Relaxed structures: P42/mcm AgTaF6(001) on C2/c BiVO4(010)

2 cells of AgTaF6(001) on 2 of BiVO4(010), with [100] along [101]; the film is strained by +3.4% and +3.2% in the plane and −3.6% along its normal. The learned potential PET-MAD placed the film on the substrate, for up to three pairs of terminations. DFT then relaxed up to 6 Å on each side of the interface, with the rest of the substrate held and the rest of the film rigid, and the same atoms of each slab alone.

The interface (8 Ag, 16 Bi, 48 F, 64 O, 8 Ta and 16 V atoms), relaxed in r2SCAN+rVV10:
160
Lattice="0.0016 5.1177 0 -10.2208 0 0 0 0 53.76" pbc="T T F"
O -8.204 1.145 7.011
O -3.094 1.145 7.011
O -9.704 3.979 7.016
O -4.593 3.979 7.016
V -8.945 0.001 7.953
V -3.835 0.001 7.953
Bi -6.38 2.563 7.987
Bi -1.269 2.563 7.987
O -7.614 4.291 8.839
O -2.504 4.291 8.839
O -5.145 0.831 8.859
O -0.035 0.831 8.859
O -7.636 1.801 9.799
O -2.525 1.801 9.799
O -5.131 3.321 9.792
O -0.02 3.321 9.792
V -8.942 2.558 10.694
V -3.831 2.558 10.694
Bi -6.384 5.117 10.696
Bi -1.274 5.117 10.696
O -9.627 1.327 11.64
O -4.517 1.327 11.64
O -8.261 3.794 11.634
O -3.151 3.794 11.634
O -7.1 1.288 12.742
O -1.99 1.288 12.742
O -5.674 3.829 12.742
O -0.564 3.829 12.742
Bi -8.943 0 13.659
Bi -3.833 0 13.659
V -6.387 2.559 13.664
V -1.277 2.559 13.664
O -5.11 1.835 14.58
O 0 1.835 14.58
O -7.664 3.282 14.58
O -2.554 3.282 14.58
O -7.665 0.724 15.618
O -2.555 0.724 15.618
O -5.109 4.394 15.618
O 0.001 4.394 15.618
V -6.388 0 16.534
V -1.278 0 16.534
Bi -8.942 2.559 16.539
Bi -3.832 2.559 16.539
O -5.675 1.271 17.456
O -0.565 1.271 17.456
O -7.099 3.847 17.456
O -1.989 3.847 17.456
O -8.23 1.271 18.524
O -3.12 1.271 18.524
O -9.655 3.847 18.524
O -4.544 3.847 18.524
V -8.943 0 19.446
V -3.833 0 19.446
Bi -6.387 2.559 19.441
Bi -1.277 2.559 19.441
O -5.11 0.724 20.362
O 0.001 0.724 20.362
O -7.665 4.394 20.362
O -2.554 4.394 20.362
O -7.665 1.835 21.401
O -2.555 1.835 21.401
O -5.109 3.282 21.401
O 0.001 3.282 21.401
Bi -6.388 0 22.322
Bi -1.278 0 22.322
V -8.942 2.559 22.317
V -3.832 2.559 22.317
O -9.655 1.288 23.238
O -4.545 1.288 23.238
O -8.229 3.83 23.238
O -3.119 3.83 23.238
O -7.077 1.31 24.348
O -1.963 1.328 24.341
O -0.593 3.788 24.344
O -5.7 3.807 24.351
Bi -3.855 0.015 25.281
V -6.387 2.557 25.284
V -1.276 2.557 25.286
Bi -8.918 5.103 25.28
O -10.188 1.796 26.18
O -5.097 1.815 26.191
O -7.676 3.301 26.195
O -2.582 3.323 26.184
O -2.574 0.831 27.109
O -10.186 4.288 27.121
O -7.726 0.788 27.17
O -5.036 4.329 27.179
V -1.276 0 28
Bi -9.013 2.52 28.028
Bi -3.745 2.603 28.03
V -6.386 5.113 28.047
O -0.542 1.168 28.933
O -2.024 3.949 28.928
O -5.682 1.169 29.003
O -7.105 3.933 28.993
F -8.385 1.08 30.392
F -4.397 4.02 30.395
F -3.154 1.172 30.511
F -9.627 3.931 30.513
Ag -6.392 2.552 30.686
Ta -9.087 0.035 31.855
Ta -3.692 5.068 31.855
F -0.379 1.141 32.004
F -2.179 3.962 32.002
F -5.304 0.988 32.115
F -7.474 4.114 32.113
F -8.154 1.285 32.982
F -4.62 3.82 32.987
F -2.913 1.071 33.175
F -9.861 4.035 33.181
Ag -6.389 2.553 34.122
Ag -1.279 2.552 34.117
F -4.832 0.923 35.005
F -9.915 0.956 35.011
F -7.931 4.198 35.005
F -2.848 4.164 35.011
F -7.59 1.35 36.34
F -2.48 1.35 36.34
F -5.177 3.765 36.333
F -0.067 3.765 36.333
Ta -8.938 5.117 36.336
Ta -3.828 5.117 36.336
F -9.922 0.985 37.648
F -4.811 0.985 37.648
F -7.951 4.137 37.648
F -2.841 4.137 37.648
Ag -6.383 2.559 38.572
Ag -1.272 2.559 38.572
F -7.971 0.972 39.485
F -2.86 0.972 39.485
F -9.909 4.15 39.481
F -4.799 4.15 39.481
Ta -8.942 0 40.806
Ta -3.831 0 40.806
F -5.189 1.361 40.804
F -0.079 1.361 40.804
F -7.581 3.758 40.806
F -2.471 3.758 40.806
F -7.977 0.963 42.138
F -2.867 0.963 42.138
F -9.91 4.149 42.129
F -4.8 4.149 42.129
Ag -1.261 2.542 42.949
Ag -6.369 2.542 43.044
F -4.932 0.828 44.029
F -7.836 4.25 44.018
F -9.868 1.181 44.104
F -2.897 3.901 44.089
F -2.574 1.129 45.151
F -7.49 1.521 45.197
F -5.268 3.557 45.197
F -10.187 3.953 45.154
Ta -8.771 0.147 45.32
Ta -3.983 4.928 45.319
Ag -1.263 2.534 46.476
F -4.783 0.744 46.719
F -9.794 1.042 46.712
F -2.95 4.03 46.701
F -7.96 4.322 46.708

The strained slab of P42/mcm AgTaF6(001) alone (8 Ag, 48 F and 8 Ta atoms), relaxed in r2SCAN+rVV10:
64
Lattice="0.0016 5.1177 0 -10.2208 0 0 0 0 30.24" pbc="T T F"
F -3.05 0.895 6.992
F -8.127 1.084 6.985
F -4.663 4.002 7
F -9.735 4.19 7.004
Ag -6.396 2.543 7.211
Ta -9.073 0.13 8.385
Ta -3.706 4.967 8.386
F -0.268 1.368 8.455
F -2.289 3.728 8.457
F -5.23 1.026 8.61
F -7.544 4.075 8.608
F -8.1 1.295 9.582
F -4.671 3.813 9.6
F -2.822 0.917 9.68
F -9.947 4.189 9.694
Ag -1.279 2.551 10.62
Ag -6.39 2.552 10.717
F -4.798 0.926 11.531
F -7.954 4.205 11.531
F -9.914 0.988 11.579
F -2.837 4.141 11.581
Ta -8.935 0.004 12.884
Ta -3.824 0.004 12.884
F -7.585 1.355 12.887
F -2.475 1.355 12.887
F -5.172 3.77 12.881
F -0.062 3.77 12.881
F -9.917 0.989 14.195
F -4.806 0.989 14.195
F -7.946 4.142 14.196
F -2.836 4.142 14.196
Ag -6.378 2.564 15.12
Ag -1.267 2.564 15.12
F -7.965 0.977 16.033
F -2.855 0.977 16.033
F -9.904 4.155 16.028
F -4.793 4.155 16.028
Ta -8.937 0.005 17.353
Ta -3.826 0.005 17.353
F -5.184 1.365 17.352
F -0.074 1.365 17.352
F -7.576 3.762 17.354
F -2.466 3.762 17.354
F -7.972 0.967 18.686
F -2.862 0.967 18.686
F -9.905 4.154 18.676
F -4.795 4.154 18.676
Ag -1.256 2.546 19.496
Ag -6.364 2.547 19.591
F -4.927 0.832 20.577
F -2.892 3.905 20.637
F -7.831 4.255 20.566
F -9.863 1.186 20.652
F -2.568 1.133 21.698
F -7.485 1.526 21.744
F -5.263 3.562 21.744
F -10.182 3.958 21.701
Ta -8.766 0.151 21.867
Ta -3.978 4.933 21.867
Ag -1.258 2.538 23.024
F -2.945 4.034 23.249
F -4.778 0.749 23.267
F -9.789 1.047 23.26
F -7.955 4.326 23.256

The interface (8 Ag, 16 Bi, 48 F, 64 O, 8 Ta and 16 V atoms), relaxed in r2SCAN+rVV10:
160
Lattice="0.0016 5.1177 0 -10.2208 0 0 0 0 53.76" pbc="T T F"
O -7.815 1.825 7.012
O -2.704 1.825 7.012
O -10.098 3.327 7.041
O -4.987 3.327 7.041
V -8.946 2.559 7.967
V -3.836 2.559 7.967
Bi -6.378 5.098 7.998
Bi -1.267 5.098 7.998
O -9.769 1.229 8.853
O -4.659 1.229 8.853
O -8.11 3.873 8.864
O -3 3.873 8.864
O -7.146 1.259 9.809
O -2.036 1.259 9.809
O -5.629 3.86 9.81
O -0.518 3.86 9.81
Bi -8.941 0.001 10.713
Bi -3.83 0.001 10.713
V -6.391 2.558 10.709
V -1.28 2.558 10.709
O -5.153 1.871 11.649
O -0.042 1.871 11.649
O -7.624 3.245 11.654
O -2.513 3.245 11.654
O -7.665 0.724 12.741
O -2.555 0.724 12.741
O -5.109 4.394 12.741
O 0.001 4.394 12.741
V -6.388 0 13.657
V -1.278 0 13.657
Bi -8.942 2.559 13.662
Bi -3.832 2.559 13.662
O -5.675 1.271 14.579
O -0.565 1.271 14.579
O -7.099 3.847 14.579
O -1.989 3.847 14.579
O -8.23 1.271 15.647
O -3.12 1.271 15.647
O -9.655 3.847 15.647
O -4.544 3.847 15.647
V -8.943 0 16.569
V -3.833 0 16.569
Bi -6.387 2.559 16.564
Bi -1.277 2.559 16.564
O -5.11 0.724 17.485
O 0.001 0.724 17.485
O -7.665 4.394 17.485
O -2.554 4.394 17.485
O -7.665 1.835 18.523
O -2.555 1.835 18.523
O -5.109 3.282 18.523
O 0.001 3.282 18.523
Bi -6.388 0 19.444
Bi -1.278 0 19.444
V -8.942 2.559 19.439
V -3.832 2.559 19.439
O -9.655 1.288 20.361
O -4.545 1.288 20.361
O -8.229 3.83 20.361
O -3.119 3.83 20.361
O -7.1 1.288 21.429
O -1.99 1.288 21.429
O -5.674 3.829 21.429
O -0.564 3.829 21.429
Bi -8.943 0 22.346
Bi -3.833 0 22.346
V -6.387 2.559 22.351
V -1.277 2.559 22.351
O -5.11 1.835 23.267
O 0 1.835 23.267
O -7.664 3.282 23.267
O -2.554 3.282 23.267
O -7.633 0.693 24.362
O -2.514 0.69 24.357
O -5.143 4.425 24.354
O -0.04 4.429 24.351
V -6.386 0.003 25.298
V -1.274 0.005 25.294
Bi -8.922 2.562 25.293
Bi -3.857 2.565 25.291
O -5.645 1.295 26.198
O -0.527 1.31 26.192
O -7.132 3.83 26.207
O -2.033 3.823 26.201
O -9.754 3.823 27.131
O -3.031 1.336 27.155
O -8.14 1.35 27.192
O -4.643 3.802 27.167
V -3.847 0.014 28.04
Bi -1.29 2.585 27.986
V -8.924 5.112 28.042
Bi -6.399 2.584 28.097
O -10.108 0.7 29.004
O -4.998 0.732 28.978
O -7.763 4.353 28.957
O -2.647 4.39 28.978
F -2.783 1.973 30.423
F -7.705 1.875 30.454
F -9.979 3.128 30.457
F -5.057 3.218 30.485
Ag -1.273 5.112 30.685
Ta -3.969 2.492 31.855
Ta -8.767 2.587 31.856
F -5.012 0.934 32.006
F -7.711 4.137 32.002
F -9.884 1.032 32.116
F -2.85 4.045 32.115
F -2.704 1.594 32.995
F -9.996 3.472 33.041
F -7.645 1.743 33.133
F -5.064 3.314 33.17
Ag -6.35 5.102 34.124
Ag -1.24 5.104 34.12
F -9.817 1.543 34.994
F -4.694 1.499 35.022
F -7.947 3.53 35.021
F -2.829 3.488 34.991
F -7.529 1.166 36.333
F -2.419 1.166 36.333
Ta -8.878 2.517 36.336
Ta -3.767 2.517 36.336
F -5.116 3.869 36.339
F -0.006 3.869 36.339
F -9.865 1.537 37.648
F -4.755 1.537 37.648
F -7.895 3.503 37.648
F -2.785 3.503 37.648
Ag -6.323 5.077 38.572
Ag -1.212 5.077 38.572
F -7.907 1.55 39.48
F -2.797 1.55 39.48
F -9.846 3.49 39.485
F -4.736 3.49 39.485
F -5.125 1.158 40.806
F -0.015 1.158 40.806
Ta -8.876 2.518 40.806
Ta -3.766 2.518 40.806
F -7.517 3.878 40.804
F -2.406 3.878 40.804
F -7.906 1.549 42.129
F -2.796 1.549 42.129
F -9.84 3.481 42.138
F -4.729 3.481 42.138
Ag -6.334 5.06 42.948
Ag -1.226 5.06 43.044
F -9.981 1.65 44.018
F -2.664 3.346 44.029
F -4.699 1.301 44.089
F -7.949 3.7 44.104
F -2.328 0.958 45.196
F -7.63 1.353 45.153
F -5.023 3.647 45.151
F -0.106 4.039 45.196
Ta -3.612 2.329 45.319
Ta -9.046 2.665 45.32
Ag -6.332 5.052 46.476
F -4.646 1.43 46.701
F -9.856 1.722 46.708
F -2.813 3.262 46.719
F -8.023 3.56 46.712
